Relaxed structures: amorphous Si26Se50S24

A learned potential made each cell by melting and quenching, and DFT then relaxed it at 0 K.

A cell of the glass, with its volume free (24 S, 50 Se and 26 Si atoms), relaxed in r2SCAN+rVV10:
100
Lattice="14.3825 0 0 0 14.3825 0 0 0 14.3825" pbc="T T T"
Se 9.76 5.941 0.016
Si 13.048 1.718 0.138
Se 2.592 5.693 0.301
Si 6.96 3.664 0.645
Si 0.707 4.443 0.652
Se 1.487 11.315 0.828
Se 12.007 8.492 0.893
S 8.905 0.043 1.033
S 10.269 11.472 1.046
Se 13.241 14.039 1.104
S 5.926 1.903 1.21
Si 3.712 10.917 1.212
S 5.949 5.466 1.261
Se 4.896 12.857 1.314
Se 11.986 2.971 1.755
S 8.736 3.404 1.801
Se 4.01 4.748 1.989
Si 7.82 1.502 2.153
Si 10.609 9.718 2.245
Si 9.459 12.885 2.401
Se 0.343 0.549 2.736
Se 8.657 8.594 2.701
Se 0.038 8.419 2.924
Si 1.346 10.313 2.863
Se 0.651 4.379 2.966
Si 13.64 2.539 3.242
Se 3.556 9.872 3.257
S 7.824 12.133 3.529
S 11.466 6.632 4.053
Se 10.674 13.885 4.082
S 7.427 1.199 4.225
S 11.323 10.316 4.157
Se 7.929 5.536 4.312
Si 9.444 7.28 4.401
Se 0.235 11.572 4.416
Si 13.324 9.689 4.476
Si 8.489 13.783 4.725
Se 10.72 3.248 5.234
Se 4.008 12.951 5.33
Se 12.875 2.265 5.397
Se 1.657 1.666 5.669
Se 2.349 3.905 6.149
Si 11.66 7.338 6.06
Se 5.049 6.793 6.263
Se 7.017 5.389 6.434
S 9.671 8.041 6.384
S 13.261 8.728 6.394
Si 3.325 0.364 6.628
Se 7.917 13.164 6.817
Se 5.059 1.819 6.917
S 1.966 10.163 6.928
Si 3.276 11.845 7.179
Se 10.603 4.329 7.301
S 12.278 5.788 7.389
Se 9.254 0.151 8.178
Se 10.891 11.481 8.168
S 2.698 3.948 8.273
Se 2.308 13.594 8.303
Si 5.218 7.129 8.487
S 4.665 10.848 8.496
Se 8.052 2.2 8.642
Si 2.884 9.726 8.816
Si 5.972 1.272 8.92
Se 13.194 11.701 8.888
Se 0.849 4.932 9.217
Se 6.988 8.439 9.155
S 11.881 0.975 9.42
Se 13.299 2.764 9.443
S 6.062 13.588 9.355
Se 3.204 7.608 9.456
Se 5.746 5.177 9.56
Se 10.499 9.988 10.005
Se 0.86 1.571 10.062
Se 1.608 10.79 10.433
Si 7.265 6.625 10.477
Se 13.529 7.534 10.613
Se 4.725 1.969 10.722
S 9.158 5.661 10.724
Si 12.104 11.396 10.861
Si 5.38 14.239 11.26
Si 12.235 0.351 11.402
Se 1.805 4.932 11.415
Si 0.267 9.313 11.542
Se 0.097 14.335 11.655
S 11.046 13.009 11.803
S 3.955 12.962 12.168
Si 0.386 6.539 12.268
S 6.845 7.048 12.524
S 13.287 10.674 12.48
Si 8.33 5.524 12.705
Se 7.086 14.145 12.763
Se 11.484 1.926 12.88
S 7.483 3.585 12.947
S 1.383 8.285 13.03
Se 6.532 10.567 13.371
Si 5.593 12.626 13.525
Se 10.278 8.176 13.704
Se 13.449 5.647 13.921
Se 4.431 9.595 13.853
Se 0.8 2.413 14.015

A cell of the glass, with its volume free (24 S, 50 Se and 26 Si atoms), relaxed in r2SCAN+rVV10:
100
Lattice="14.4947 0 0 0 14.4947 0 0 0 14.4947" pbc="T T T"
Se 13.059 3.638 0.074
Se 9.482 2.324 0.317
Se 2.52 6.532 0.339
Si 12.753 8.035 0.379
S 10.36 13.144 0.457
Si 1.256 13.66 0.7
Se 11.004 6.687 0.881
Si 1.637 8.566 0.869
S 3.336 13.82 1.098
Se 14.397 0.925 1.161
Se 5.886 1.638 1.184
Se 6.908 12.287 1.179
Si 3.619 1.418 1.437
Se 8.028 8.712 1.511
Se 0.444 11.771 1.715
Se 14.232 8.221 2.12
Se 2.911 9.808 2.344
Si 3.356 6.407 2.461
Si 7.725 10.717 2.592
S 4.753 4.834 2.725
Se 4.672 8.234 2.658
Si 14.114 0.58 3.405
Se 2.775 2.076 3.48
Se 9.53 0.59 3.677
S 9.544 11.167 3.66
Se 8.994 2.903 3.816
Se 12.761 13.316 3.946
Se 1.659 6.23 4.012
Se 12.886 2.338 4.213
Se 1.672 0.173 4.335
Se 11.287 8.159 4.398
Se 6.265 10.79 4.355
Si 11.534 0.58 4.754
Si 4.73 5.015 4.865
Se 12.482 6.223 4.928
Se 9.047 7.72 5.005
S 5.733 3.236 5.428
Si 8.279 11.052 5.399
S 2.728 4.979 5.55
Se 5.887 6.86 5.561
Se 9.665 3.699 5.875
S 11.607 11.473 6.6
Se 8.219 12.954 6.657
Se 8.675 9.24 6.758
S 11.277 0.531 6.899
Se 2.875 9.037 6.988
Se 13.06 6.511 7.18
Si 6.523 3.759 7.328
Si 10.424 13.106 7.304
S 0.564 3.022 7.379
S 8.413 2.79 7.501
Se 4.112 13.208 7.525
Se 6.329 6.001 7.756
Se 0.252 13.816 7.768
Se 11.819 4.814 8.31
Se 1.145 8.481 8.411
Se 4.706 9.49 8.44
Si 0.496 1.375 8.745
S 5.32 2.58 8.667
Si 11.719 11.102 8.695
Si 2.277 13.61 8.83
Si 13.803 3.863 8.884
Se 2.049 6.284 8.916
Si 4.283 11.6 9.146
S 11.077 9.181 9.348
S 13.724 11.005 9.377
S 10.594 12.786 9.406
S 2.296 1.002 9.833
S 13.43 2.082 10.018
S 2.431 11.928 10.144
Se 0.464 5.293 10.286
S 6.003 11.873 10.444
Se 13.017 9.19 10.529
Si 5.544 3.466 10.576
S 7.329 4.616 10.729
S 3.889 4.621 11.316
Se 4.617 6.736 11.46
Se 5.541 1.683 11.965
Se 11.513 0.919 12.328
S 10.801 4.591 12.259
Si 6.524 5.823 12.324
Se 5.189 11.691 12.484
Se 8.269 7.219 12.726
Se 8.015 14.061 12.677
Se 8.852 10.558 12.77
S 13.83 12.61 12.858
Se 13.578 6.995 13.003
S 1.233 13.43 13.072
Se 5.241 9.45 13.224
Se 1.238 9.596 13.347
Si 11.236 2.86 13.454
Si 12.059 5.489 13.732
Si 9.847 0.346 13.757
Si 7.467 9.09 13.795
Si 5.165 2.875 13.881
S 6.257 4.71 14.135
Si 8.548 12.385 14.088
Si 14.125 10.993 14.203
Se 2.911 2.878 14.318
Se 12.031 10.146 14.433

A cell of the glass, with its volume free (24 S, 50 Se and 26 Si atoms), relaxed in r2SCAN+rVV10:
100
Lattice="14.3979 0 0 0 14.3979 0 0 0 14.3979" pbc="T T T"
Si 7.238 11.622 0.079
S 7.105 7.091 0.248
Se 4.755 4.243 0.347
Si 5.789 8.778 0.268
Se 11.558 3.322 0.6
Se 1.241 3.15 0.695
S 9.196 10.977 0.693
Si 0.27 1.128 1.121
Se 10.589 14.175 1.17
Si 0.119 10.051 1.441
S 2.156 10.692 1.404
Se 2.122 14.237 1.379
Se 5.839 12.001 1.836
Se 8.296 4.364 2.242
S 14.202 8.144 2.356
Se 5.962 9.692 2.372
Se 13.558 11.862 2.474
Si 1.376 12.374 2.475
Si 12.297 2.986 2.747
Si 1.173 4.026 2.807
S 2.48 5.716 2.784
Se 13.379 1.005 3.006
Se 13.503 4.855 3.253
Se 5.034 3.143 3.938
Si 6.79 4.581 3.949
Si 9.565 4.45 4.141
Se 5.667 6.583 4.07
S 1.844 2.565 4.211
Se 10.371 6.604 4.185
S 10.855 2.758 4.314
Si 3.927 5.119 4.256
Si 14.273 8.694 4.424
S 2.105 12.946 4.407
Se 2.054 9.378 4.761
Se 12.349 9.827 4.901
S 8.072 4.206 5.63
S 14.05 7.092 5.817
Si 1.839 11.352 5.821
S 8.894 12.825 5.873
Si 1.728 3.467 6.16
Se 3.004 5.349 6.341
S 8.518 0.334 6.413
Se 10.409 7.002 6.538
Si 12.357 8.2 6.493
Se 13.962 3.848 6.848
S 0.023 11.612 6.928
Se 6.338 0.612 6.979
Se 0.93 0.434 7.21
Se 3.562 11.818 7.229
Se 10.32 11.787 7.291
Se 5.217 8.546 7.397
Se 2.746 1.922 7.481
Se 11.814 1.089 8.014
Si 13.922 1.972 8.139
Si 3.593 9.83 8.386
S 6.953 11.675 8.382
S 1.729 8.794 8.502
Si 0.131 10.22 8.555
Se 12.571 9.005 8.661
Se 9.114 2.949 8.949
Se 7.418 4.549 9.043
Si 6.277 9.749 9.042
Si 8.942 11.815 9.128
Se 5.998 1.228 9.186
Se 11.174 4.257 9.338
Se 12.638 13.782 9.527
Se 8.049 8.518 9.681
S 10.27 6.08 10.05
S 9 13.795 9.998
S 1.089 4.315 10.136
Se 13.928 5.842 10.192
Se 2.076 12.669 10.167
Se 0.083 2.356 10.345
S 4.547 10.126 10.269
Se 5.067 13.711 10.379
Se 0.043 11.381 10.541
Se 9.321 10.235 10.752
Si 10.879 13.941 10.999
Si 7.412 4.732 11.326
Se 3.614 2.617 11.423
S 5.633 5.913 11.589
Si 3.905 0.422 12.016
Se 10.667 1.549 12.098
Se 9.418 5.619 12.058
S 13.18 5.678 12.262
Se 11.296 12.204 12.415
Se 7.349 2.762 12.465
Se 2.28 13.293 12.49
Se 0.695 8.602 12.74
Si 5.161 2.728 13.1
S 6.249 10.239 13.199
Se 7.73 13.452 13.245
Se 0.442 6.42 13.511
S 13.663 0.521 13.742
Si 5.425 6.152 13.705
Se 13.483 9.921 13.831
S 4.87 0.767 13.904
Se 3.848 7.75 14.046
Si 9.741 12.743 14.031
Si 11.663 1.191 14.134

A cell of the glass, with its volume free (24 S, 50 Se and 26 Si atoms), relaxed in r2SCAN+rVV10:
100
Lattice="14.3407 0 0 0 14.3407 0 0 0 14.3407" pbc="T T T"
Si 13.106 13.139 0.051
Si 7.485 3.05 0.544
Se 13.014 6.374 0.452
Se 8.496 12.986 0.572
Se 3.636 4.69 0.886
Si 8.037 8.986 0.944
Se 5.768 8.648 1.046
Se 9.499 7.222 1.147
Si 1.293 12.914 1.162
Se 9.241 3.886 1.716
S 2.835 14.274 1.69
S 0.299 3.379 1.828
S 6.11 2.092 1.898
Se 2.209 10.955 1.902
S 13.737 13.272 2.081
Si 13.751 5.272 2.3
Si 4.979 3.801 2.517
Si 2.093 4.348 2.517
S 8.754 10.206 2.542
Se 5.778 12.537 2.573
Si 3.508 12.59 2.845
Se 11.806 1.598 3.017
Si 9.879 8.449 3.045
Se 9.513 2.013 3.174
Se 12.14 8.77 3.223
Se 1.167 6.271 3.342
S 6.347 5.188 3.441
Se 5.552 8.716 3.401
S 12.01 5.158 3.548
Se 3.35 3.109 3.969
Se 4.766 6.628 4.09
Si 12.375 3.275 4.486
Se 8.671 7.741 4.814
Se 6.379 12.165 4.834
S 3.001 12.549 4.913
S 14.004 11.234 5.059
S 0.012 3.066 5.297
Si 12.428 9.811 5.253
S 10.46 10.582 5.606
Se 4.787 13.614 5.735
S 10.362 14.053 5.884
Se 10.025 6.136 5.964
Se 2.464 8.776 5.966
Se 6.769 3.069 6.37
Se 11.185 3.164 6.431
Si 0.631 10.036 6.56
Se 13.318 8.489 6.883
Si 10.473 12.202 6.942
Si 13.282 2.468 7.043
S 13.598 0.371 7.073
Se 4.202 9.857 7.164
Se 7.011 0.868 7.299
Se 4.689 3.612 7.281
Si 9.13 0.132 7.581
Se 8.282 6.044 7.564
Se 8.486 12.315 8.065
S 1.138 11.319 8.183
S 12.056 12.066 8.387
Se 5.33 6.794 8.736
Si 12.391 14.153 8.736
Se 10.125 8.893 8.811
Si 2.774 10.148 8.922
Se 13.892 3.4 9.028
Se 10.488 1.041 9.209
Si 5.221 4.569 9.319
Se 2.6 1.096 9.385
Si 9.413 6.831 9.389
Se 2.071 8.121 9.705
Se 10.899 5.162 9.79
S 6.695 9.952 9.756
Si 0.512 1.637 10.145
Se 7.036 3.436 10.106
S 3.551 11.465 10.419
Si 6.284 7.965 10.472
S 13.563 14.298 10.518
S 3.501 4.556 10.586
Se 12.716 6.346 10.814
Se 11.315 9.672 10.768
Si 3.108 2.512 11.121
Se 8.062 6.805 11.243
Se 0.476 9.032 11.205
Si 5.248 10.461 11.244
Se 9.229 12.745 11.523
Se 11.489 7.82 12.147
S 4.946 8.499 12.054
Se 1.069 2.553 12.168
Si 6.377 2.975 12.229
S 4.624 1.731 12.387
S 5.735 12.013 12.664
Se 1.536 9.648 13.146
Si 7.819 11.809 13.074
Se 7.951 1.621 13.151
Se 8.527 9.656 13.173
Si 10.325 12.994 13.516
S 0.696 13.066 13.459
Se 0.72 6.168 13.577
Se 6.536 4.757 13.682
Se 11.663 0.474 13.785
Se 11.828 11.314 13.936
S 2.08 7.692 14.2

A cell of the glass, with its volume free (24 S, 50 Se and 26 Si atoms), relaxed in r2SCAN+rVV10:
100
Lattice="14.5647 0 0 0 14.5647 0 0 0 14.5647" pbc="T T T"
Se 9.392 5.309 0.133
Si 9.957 14.212 0.099
S 1.213 5.941 0.242
Se 4.036 11.783 0.286
Se 10.756 8.779 0.663
S 9.27 1.484 0.954
S 7.231 7.761 1.004
Si 2.638 7.322 1.065
Se 6.295 11.42 1.114
S 9.93 12.492 1.346
S 14.047 3.233 1.415
Si 9.254 7.219 1.399
Se 13.486 11.336 1.544
Si 11.971 13.055 1.625
Si 0.035 5.266 1.896
S 12.751 6.345 2.164
Se 1.748 9.062 2.193
S 6.559 13.28 2.235
Se 0.863 14.47 2.162
Se 2.907 3.012 2.27
Se 4.014 6.409 2.642
Si 0.837 2.136 2.653
Se 6.065 2.499 3.517
Se 9.709 6.97 3.646
Se 11.988 14.192 3.604
Si 3.299 8.279 3.703
Se 8.855 10.474 3.656
S 0.838 5.615 3.833
Se 14.307 11.386 3.767
Si 14.17 13.643 3.919
Se 5.01 9.741 4.057
Si 13.408 6.283 4.196
Si 3.904 2.401 4.253
Se 7.936 8.334 4.339
Se 6.217 12.982 4.385
S 0.199 2.435 4.646
S 3.278 0.442 4.765
S 9.111 3.618 4.907
Se 8.339 12.144 5.142
Si 7.02 3.509 5.317
Se 5.976 5.555 5.27
S 13.286 8.065 5.34
S 12.305 4.986 5.498
Si 1.466 1.102 5.727
Se 2.476 8.115 5.823
Si 3.885 9.899 6.021
Se 3.521 3.705 6.139
S 2.995 11.832 6.102
Se 0.144 13.871 6.145
Si 12.396 6.709 6.745
S 10.501 0.939 6.758
Si 9.247 2.66 6.796
Se 7.026 2.369 7.274
Se 6.494 6.633 7.32
Se 2.154 2.264 7.534
S 10.612 7.528 7.593
S 4.961 9.943 7.863
Si 3.958 11.841 8.008
Se 10.665 12.103 8.262
Se 5.757 13.158 8.446
Se 10.27 3.855 8.465
Si 11.111 1.763 8.653
Se 13.563 6.277 8.662
Se 3.119 5.561 8.915
Se 13.35 1.775 9.026
Se 5.476 5.39 9.003
Si 11.784 7.495 9.401
Se 1.645 8.85 9.4
S 2.363 12.138 9.417
Se 5.032 0.391 9.812
Se 13.54 14.142 9.927
S 12.533 9.404 9.971
Si 10.807 10.646 10.01
Si 11.358 13.441 10.005
Se 8.806 9.517 10.072
Se 10.044 0.689 10.351
Se 2.287 6.917 10.592
Si 2.658 10.436 10.673
Se 10.873 6.45 11.219
Se 4.792 10.084 11.382
S 4.692 3.263 11.458
S 11.25 12.03 11.592
Si 9.264 7.995 11.748
Se 4.408 13.903 11.815
Se 7.26 6.875 11.932
S 2.269 14.437 11.948
Se 2.612 3.497 12.209
Se 8.024 2.997 12.345
Se 1.538 10.686 12.661
S 8.506 13.986 13.119
Si 5.934 3.286 13.19
Se 9.597 9.593 13.35
Se 2.19 1.513 13.4
Si 3.631 10.114 13.372
Si 7.894 1.315 13.905
Se 3.948 7.905 13.851
Si 7.377 6.202 14.112
Se 12.212 14.343 14.304
Se 5.723 1.451 14.532
S 5.65 4.984 14.451

A cell of the glass, with its volume free (24 S, 50 Se and 26 Si atoms), relaxed in r2SCAN+rVV10:
100
Lattice="14.7994 0 0 0 14.7994 0 0 0 14.7994" pbc="T T T"
Se 0.559 7.564 0.05
Se 7.42 10.894 0.152
S 9.815 5.769 0.39
S 11.791 14.481 0.445
Si 11.283 4.226 0.504
Se 2.721 7.031 0.502
Se 7.314 8.616 0.711
Si 9.732 13.989 0.724
S 13.299 4.736 0.958
Se 3.573 9.195 1.072
Si 6.722 0.245 1.235
Se 13.728 11.442 1.437
Si 12.819 9.329 1.481
S 10.016 12.018 1.529
Si 11.963 12.824 1.805
S 8.678 0.494 2.034
S 14.179 1.462 2.019
Se 5.313 1.862 1.994
S 5.752 13.306 2.006
Si 5.504 8.572 2.094
S 10.89 2.955 2.179
Se 14.485 7.998 2.276
Se 2.249 14.22 2.263
Si 12.981 3.198 2.416
Se 10.871 8.989 2.621
Se 5.551 6.33 2.67
Si 4.407 14.732 2.832
Se 2.211 3.208 3.045
Se 5.754 10.26 3.629
Si 0.373 2.08 3.804
Se 12.123 13.846 3.85
Si 2.158 14.013 4.539
Se 13.64 3.61 4.563
Se 9.111 5.073 4.837
Si 4.691 6.543 4.79
S 3.074 7.946 4.754
Si 11.433 8.799 4.829
S 9.233 11.562 4.825
Se 2.149 4.61 4.945
S 1.724 11.944 4.913
Se 4.251 14.715 5.107
Si 11.216 12.296 5.234
S 12.452 6.974 5.296
Si 4.743 9.151 5.333
Se 0.571 0.564 5.492
S 4.238 4.655 5.662
S 9.55 8.368 5.749
Se 12.651 10.532 5.66
Se 9.751 3.001 5.783
Si 10.484 6.468 6.013
S 6.077 7.608 6.008
Si 8.911 12.228 6.824
Si 2.457 11.575 6.892
Se 4.486 10.587 7.041
Se 6.863 13.158 7.075
Se 10.755 13.533 7.094
Si 9.473 3.76 7.918
Se 6.657 1.75 8.019
S 0.995 10.468 7.999
Se 10.65 5.725 8.156
Se 2.653 13.417 8.22
Se 12.284 1.59 8.404
S 8.841 10.814 8.454
Se 7.279 3.978 8.57
Se 1.634 4.305 8.574
Se 14.175 5.05 8.571
S 13.818 13.359 8.575
S 3.587 7.596 8.72
Si 0.811 12.319 9.036
Si 7.392 12.238 9.115
Se 10.232 2.218 9.392
Se 7.137 7.271 9.398
Si 2.519 6.048 9.75
Se 6.55 0.607 10.046
Se 13.813 2.086 10.061
S 5.688 11.386 10.082
Si 5.02 7.204 10.245
Se 8.428 13.964 10.21
Si 13.597 13.284 10.691
Se 14.049 5.533 10.848
Se 0.868 7.247 10.812
Se 12.168 10.079 10.946
Se 4.244 5.166 10.964
S 0.612 12.212 11.15
Si 8.129 7.472 11.461
Se 11.673 12.334 11.455
Se 10.247 6.633 11.58
Se 13.275 0.478 11.741
Si 6.286 10.236 11.801
S 8.316 9.57 11.876
Se 4.75 8.574 12.059
Se 13.545 9.413 12.672
Se 9.136 3.17 12.832
S 7.182 6.222 12.931
Si 9.139 5.414 13.171
Se 11.465 3.237 13.256
S 5.807 11.402 13.527
Se 8.68 13.79 13.521
Se 6.801 0.407 13.776
Se 12.031 8.514 14.277
